Relaxed crystal structures

Hg2Ni2OF6 (Fd-3m), relaxed in r2SCAN+U+rVV10:
{"group": "Fd-3m", "origin": 2, "cell": {"a": 10.318}, "sites": [["Hg", "16c", 0, 0, 0], ["Ni", "16d", 0.5, 0.5, 0.5], ["O", "8a", 0.125, 0.125, 0.125], ["F", "48f", 0.4257, 0.125, 0.125]]}

CsNiF3 (P63/mmc), relaxed in r2SCAN+U+rVV10:
{"group": "P6_3/mmc", "cell": {"a": 6.153, "c": 5.177}, "sites": [["Cs", "2d", "1/3", "2/3", 0.75], ["Ni", "2a", 0, 0, 0], ["F", "6h", 0.1444, 0.2888, 0.25]]}

CsNiClF2 (Ama2), relaxed in r2SCAN+U+rVV10:
{"group": "Ama2", "cell": {"a": 5.423, "b": 11.872, "c": 6.534}, "sites": [["Cs", "4b", 0.25, 0.6609, 0.055], ["Ni", "4a", 0, 0, 0.0143], ["F", "4b", 0.25, 0.1248, 1.0117], ["F", "4b", 0.25, 0.9345, 0.816], ["Cl", "4b", 0.25, 0.9127, 0.2726]]}

NiTiF6 (R-3), relaxed in r2SCAN+U+rVV10:
{"group": "R-3", "cell": {"a": 4.953, "c": 13.493}, "sites": [["Ni", "3a", 0, 0, 0], ["Ti", "3b", 0, 0, 0.5], ["F", "18f", 0.3035, 0.3447, 0.0861]]}

NiVOF5 (Pc), relaxed in r2SCAN+U+rVV10:
{"group": "Pc", "cell": {"a": 5.264, "b": 4.888, "c": 7.294, "beta": 95.73}, "sites": [["Ni", "2a", 0, 0.0056, 0], ["V", "2a", 0.5023, 0.5295, 0.0486], ["O", "2a", 0.5018, 0.6486, 0.2483], ["F", "2a", 0.0003, 0.8712, 0.2491], ["F", "2a", 0.6679, 0.7984, 0.9341], ["F", "2a", 0.3345, 0.208, 0.0714], ["F", "2a", 0.7998, 0.3383, 0.0692], ["F", "2a", 0.2058, 0.6705, 0.9381]]}

NiPO2F3 (Cc), relaxed in r2SCAN+U+rVV10:
{"group": "Cc", "cell": {"a": 6.781, "b": 8.455, "c": 7.012, "beta": 112.76}, "sites": [["Ni", "4a", 0, 0.479, 0], ["P", "4a", 0.0452, 0.1677, 0.2546], ["O", "4a", 0.1891, 0.0577, 0.4103], ["O", "4a", 0.1243, 0.2782, 0.1377], ["F", "4a", 0.8535, 0.0709, 0.0993], ["F", "4a", 0.9183, 0.2642, 0.3615], ["F", "4a", 0.0317, 0.5812, 0.2517]]}

NiCrOF5 (Pc), relaxed in r2SCAN+U+rVV10:
{"group": "Pc", "cell": {"a": 5.212, "b": 4.804, "c": 7.358, "beta": 95.57}, "sites": [["Ni", "2a", 0, 0.0072, 0], ["Cr", "2a", 0.5023, 0.54, 0.0587], ["O", "2a", 0.4999, 0.6687, 0.2493], ["F", "2a", -0.0002, 0.8706, 0.2488], ["F", "2a", 0.666, 0.7978, 0.9314], ["F", "2a", 0.338, 0.2101, 0.0747], ["F", "2a", 0.7989, 0.3434, 0.0695], ["F", "2a", 0.207, 0.6686, 0.9382]]}

NiVOF5 (P1), relaxed in r2SCAN+U+rVV10:
{"group": "P1", "cell": {"a": 5.214, "b": 5.257, "c": 5.249, "alpha": 55.63, "beta": 55.31, "gamma": 56.12}, "sites": [["Ni", "1a", 0, 0, 0], ["V", "1a", 0.494, 0.4683, 0.5199], ["O", "1a", 0.3826, 0.154, 0.7312], ["F", "1a", 0.7402, 0.403, 0.1239], ["F", "1a", 0.1332, 0.7496, 0.3922], ["F", "1a", 0.6139, 0.8713, 0.2585], ["F", "1a", 0.2718, 0.6095, 0.8669], ["F", "1a", 0.8759, 0.2729, 0.5969]]}

NiClF (P3m1), relaxed in r2SCAN+U+rVV10:
{"group": "P3m1", "cell": {"a": 3.284, "c": 4.915}, "sites": [["Ni", "1a", 0, 0, 0], ["Cl", "1b", "1/3", "2/3", 0.28], ["F", "1c", "2/3", "1/3", 0.815]]}

NiVOF5 (P-1), relaxed in r2SCAN+U+rVV10:
{"group": "P-1", "cell": {"a": 5.254, "b": 4.921, "c": 7.098, "alpha": 89.15, "beta": 95.55, "gamma": 89.96}, "sites": [["Ni", "2i", 0.747, 0.7525, 0.7407], ["V", "2i", 0.2483, 0.2628, 0.7729], ["O", "2i", 0.2493, 0.363, 0.9881], ["F", "2i", 0.2517, 0.1209, 0.5165], ["F", "2i", 0.4171, 0.5533, 0.6801], ["F", "2i", 0.0794, 0.9427, 0.8141], ["F", "2i", 0.5564, 0.0818, 0.814], ["F", "2i", 0.9441, 0.4193, 0.6822]]}

NiVOF5 (P-1), relaxed in r2SCAN+U+rVV10:
{"group": "P-1", "cell": {"a": 10.428, "b": 5.256, "c": 5.249, "alpha": 55.63, "beta": 55.28, "gamma": 56.16}, "sites": [["Ni", "1a", 0, 0, 0], ["Ni", "1d", 0.5, 0, 0], ["V", "2i", 0.2477, 0.4677, 0.5178], ["O", "2i", 0.1896, 0.1554, 0.7317], ["F", "2i", 0.3697, 0.4021, 0.1237], ["F", "2i", 0.0667, 0.746, 0.3905], ["F", "2i", 0.3054, 0.8702, 0.2601], ["F", "2i", 0.1358, 0.6088, 0.8671], ["F", "2i", 0.4384, 0.2677, 0.5954]]}
